Relaxed surfaces of MoHf3Al2 (P-3m1)

Miller indices refer to the conventional cell with roughly a = 4.7 Å, c = 5.8 Å. A slab's termination, or an adsorbate's site, needn't be the most stable one. Unless it was free, the lattice is the bulk crystal's, which may come from another functional.

A (01-12) slab (10 Al, 15 Hf and 5 Mo atoms), relaxed in r2SCAN:
30
Lattice="4.7026 0 0 0 9.9914 0 0 0 24.7226" pbc="T T F"
Al 2.351 3.443 7.452
Hf 0 8.255 7.547
Hf 0 1.615 7.635
Al 2.351 9.87 7.625
Hf 0 4.994 7.731
Mo 2.351 6.6 7.874
Hf 2.351 1.667 9.934
Al 0 6.758 9.897
Mo 0 0.013 9.983
Hf 2.351 4.973 10.013
Hf 2.351 8.316 10.025
Al 0 3.219 10.102
Al 2.351 0.075 12.246
Hf 0 5.005 12.314
Hf 0 1.635 12.409
Mo 2.351 3.32 12.361
Hf 0 8.316 12.361
Al 2.351 6.565 12.477
Al 0 3.421 14.621
Hf 2.351 1.667 14.71
Mo 0 6.627 14.739
Hf 2.351 8.315 14.697
Hf 2.351 4.973 14.788
Al 0 9.874 14.825
Mo 2.351 0.04 16.848
Hf 0 1.646 16.992
Hf 0 5.025 17.088
Al 2.351 6.762 17.098
Hf 0 8.377 17.176
Al 2.351 3.197 17.27

A (11-20) slab (10 Al, 15 Hf and 5 Mo atoms), relaxed in r2SCAN:
30
Lattice="5.7867 0 0 0 8.1451 0 0 0 24.4052" pbc="T T F"
Al 1.811 2.637 7.327
Al 3.976 5.508 7.327
Hf 4.779 2.727 7.491
Hf 1.008 5.418 7.491
Hf 2.893 0 7.554
Mo 0 0 7.743
Hf 1.068 1.375 9.841
Al 4.072 1.357 9.849
Mo 0 4.073 9.846
Hf 2.893 4.073 9.781
Al 1.714 6.788 9.849
Hf 4.719 6.77 9.841
Mo 0 0 12.203
Hf 2.893 0 12.203
Al 1.803 2.734 12.203
Hf 4.775 2.716 12.203
Hf 1.012 5.429 12.203
Al 3.983 5.411 12.203
Hf 1.068 1.375 14.565
Al 4.072 1.357 14.556
Mo 0 4.073 14.559
Hf 2.893 4.073 14.624
Al 1.714 6.788 14.556
Hf 4.719 6.77 14.565
Mo 0 0 16.662
Hf 2.893 0 16.851
Hf 4.779 2.727 16.914
Hf 1.008 5.418 16.914
Al 1.811 2.637 17.078
Al 3.976 5.508 17.078

A (0001) slab (12 Al, 18 Hf and 6 Mo atoms), relaxed in r2SCAN:
36
Lattice="4.7026 0 0 0 8.1451 0 0 0 32.3601" pbc="T T F"
Hf 0 0.002 7.784
Al 0 2.662 8.527
Al 2.351 6.76 8.526
Hf 2.351 1.428 9.345
Hf 0 5.385 9.347
Mo 2.351 4.098 10.503
Mo 0 8.137 10.461
Hf 0 2.75 11.37
Hf 2.351 6.749 11.382
Al 2.351 1.344 12.155
Al 0 5.433 12.161
Hf 0 0.007 13.278
Hf 2.351 4.065 13.298
Al 0 2.712 14.404
Al 2.351 6.792 14.397
Hf 2.351 1.355 15.158
Hf 0 5.433 15.159
Mo 0 0 16.174
Mo 2.351 4.072 16.187
Hf 0 2.717 17.203
Hf 2.351 6.784 17.202
Al 2.351 1.361 17.956
Al 0 5.426 17.963
Hf 0 0.008 19.062
Hf 2.351 4.066 19.082
Al 0 2.728 20.205
Al 2.351 6.784 20.2
Hf 2.351 1.322 20.991
Hf 0 5.468 20.978
Mo 2.351 4.08 21.9
Mo 0 8.119 21.857
Hf 0 2.645 23.015
Hf 2.351 6.833 23.013
Al 2.351 1.411 23.833
Al 0 5.458 23.834
Hf 2.351 4.07 24.576

A (10-11) slab (10 Al, 15 Hf and 5 Mo atoms), relaxed in r2SCAN with the first 12 atoms held:
30
Lattice="4.7026 0 0 2.3513 7.0761 0 0 0 30.1289" pbc="T T F"
Hf 4.703 2.453 12.638
Hf 2.351 4.754 12.597
Hf 4.703 7.056 12.557
Al 2.351 2.259 14.161
Mo 4.703 0.044 14.262
Al 4.703 4.906 14.364
Hf 4.703 2.411 15.928
Hf 2.351 4.712 15.887
Hf 2.351 0.109 15.968
Al 2.351 6.991 17.491
Mo 4.703 4.777 17.593
Al 2.351 2.562 17.695
Al 2.351 6.971 7.638
Al 2.351 2.475 7.668
Mo 4.703 4.724 7.851
Hf 2.351 0.013 9.223
Hf 4.703 2.351 9.177
Hf 2.351 4.743 9.289
Al 4.703 4.613 10.804
Al 4.703 0.171 11.008
Mo 2.351 2.372 11.021
Hf 4.703 2.389 19.215
Hf 2.351 0.065 19.255
Hf 2.351 4.846 19.296
Al 4.703 4.663 20.876
Al 4.703 0.206 20.984
Mo 2.351 2.425 20.991
Hf 2.351 0.041 22.504
Hf 2.351 4.797 22.5
Hf 4.703 2.477 22.592

A (10-10) slab (8 Al, 12 Hf and 4 Mo atoms), relaxed in r2SCAN:
24
Lattice="4.7026 0 0 0 5.7867 0 0 0 29.9327" pbc="T T F"
Al 0 1.971 7.504
Hf 0 4.882 7.548
Hf 2.351 2.967 8.76
Mo 2.351 5.734 8.933
Hf 0 0.982 10.187
Al 0 3.962 10.187
Al 2.351 1.766 11.532
Hf 2.351 4.746 11.58
Hf 0 2.885 12.925
Mo 0 5.779 12.944
Hf 2.351 1.037 14.273
Al 2.351 4.036 14.294
Al 0 1.751 15.639
Hf 0 4.75 15.66
Mo 2.351 0.008 16.989
Hf 2.351 2.902 17.008
Hf 0 1.041 18.353
Al 0 4.02 18.401
Al 2.351 1.825 19.745
Hf 2.351 4.805 19.745
Mo 0 0.053 20.999
Hf 0 2.82 21.173
Hf 2.351 0.905 22.385
Al 2.351 3.816 22.429

A (10-13) slab (24 Al, 36 Hf and 12 Mo atoms), relaxed in r2SCAN:
72
Lattice="9.4052 0 0 2.3513 13.5188 0 0 0 25.4595" pbc="T T F"
Hf 2.358 10.803 7.803
Hf 7.048 10.591 7.918
Mo 2.348 13.459 7.963
Al 7.08 7.828 8.144
Al 2.329 7.918 8.148
Hf 6.996 5.027 8.494
Hf 2.409 5.08 8.472
Al 2.157 2.04 8.579
Al 7.25 2.015 8.572
Hf 4.713 12.737 8.97
Hf 9.395 12.719 8.975
Mo 9.372 9.935 9.348
Hf 4.689 7.037 9.371
Hf 9.421 6.971 9.415
Mo 4.733 9.961 9.363
Al 9.416 4.129 9.714
Al 4.691 4.239 9.878
Hf 4.704 1.352 9.962
Hf 9.406 1.227 10.244
Al 2.357 11.917 10.29
Al 7.048 11.888 10.375
Hf 2.349 9.137 10.706
Hf 7.055 9.096 10.719
Mo 2.363 6.184 10.928
Mo 7.044 6.175 10.931
Hf 2.345 3.315 11.22
Hf 7.061 3.318 11.213
Al 2.427 0.517 11.667
Al 6.979 0.521 11.667
Hf 4.683 11.104 11.923
Hf 9.424 11.104 11.921
Al 4.698 8.144 11.962
Al 9.409 8.143 11.987
Hf 9.405 5.323 12.4
Hf 4.704 5.332 12.465
Mo 4.702 2.436 12.614
Mo 9.405 2.518 12.846
Hf 2.35 13.14 12.994
Hf 7.054 13.15 13.059
Hf 2.37 7.368 13.536
Hf 7.035 7.368 13.539
Al 2.356 10.329 13.497
Al 7.05 10.33 13.473
Al 2.275 4.437 13.792
Al 7.129 4.433 13.792
Hf 2.358 1.639 14.24
Hf 7.047 1.636 14.246
Mo 4.691 12.289 14.531
Mo 9.415 12.297 14.528
Hf 9.404 9.377 14.74
Hf 4.705 9.336 14.754
Al 9.411 6.585 15.084
Hf 4.702 3.727 15.216
Al 4.697 6.556 15.17
Hf 9.403 3.602 15.498
Al 9.417 0.715 15.582
Al 4.692 0.825 15.745
Hf 7.038 11.502 16.045
Mo 2.32 8.512 16.097
Mo 7.087 8.538 16.112
Hf 2.365 11.436 16.088
Hf 2.341 5.736 16.49
Hf 7.064 5.754 16.485
Al 2.545 2.914 16.881
Al 6.858 2.939 16.887
Hf 4.645 13.393 16.987
Hf 9.463 13.446 16.966
Al 4.725 10.555 17.312
Al 9.379 10.645 17.315
Mo 4.706 5.014 17.496
Hf 9.411 7.881 17.542
Hf 4.696 7.67 17.657

A (12-32) slab (16 Al, 24 Hf and 8 Mo atoms), relaxed in r2SCAN:
48
Lattice="7.4566 0 0 1.5251 10.937 0 0 0 24.6784" pbc="T T F"
Hf 8.374 8.479 7.648
Hf 2.164 1.074 7.682
Al 7.457 3.028 7.654
Al 6.089 10.372 7.706
Hf 5.334 4.853 7.822
Mo 2.83 6.77 7.928
Al 2.829 3.775 8.499
Al 5.859 7.408 8.836
Hf 3.695 9.188 8.827
Hf 5.107 1.948 8.854
Mo 7.403 0.009 8.995
Hf 8.106 5.574 8.964
Hf 0.861 2.407 10.279
Hf 3.725 5.988 10.281
Al 1.719 7.913 10.283
Al 2.961 0.474 10.371
Mo 6.006 4.195 10.354
Hf 6.821 9.657 10.361
Al 6.027 1.303 11.472
Hf 3.681 3.046 11.616
Hf 6.737 6.746 11.617
Al 1.358 4.817 11.721
Mo 4.459 8.52 11.665
Hf 2.211 10.329 11.681
Mo 1.515 1.797 13.014
Al 4.616 5.499 12.957
Hf 5.288 10.924 12.997
Hf 6.694 3.571 13.061
Hf 2.293 7.271 13.062
Al 7.403 9.014 13.206
Hf 6.609 0.659 14.317
Mo 7.424 6.122 14.325
Al 3.013 9.842 14.307
Al 4.255 2.404 14.395
Hf 2.249 4.329 14.397
Hf 5.113 7.909 14.399
Hf 5.324 4.743 15.714
Mo 6.027 10.308 15.684
Al 7.571 2.908 15.843
Hf 8.323 8.369 15.825
Hf 2.278 1.128 15.851
Al 3.144 6.541 16.18
Mo 3.143 3.546 16.75
Hf 8.096 5.463 16.856
Hf 5.056 1.838 17.031
Al 5.973 7.288 17.025
Hf 3.81 9.242 16.997
Al 8.866 10.882 16.973
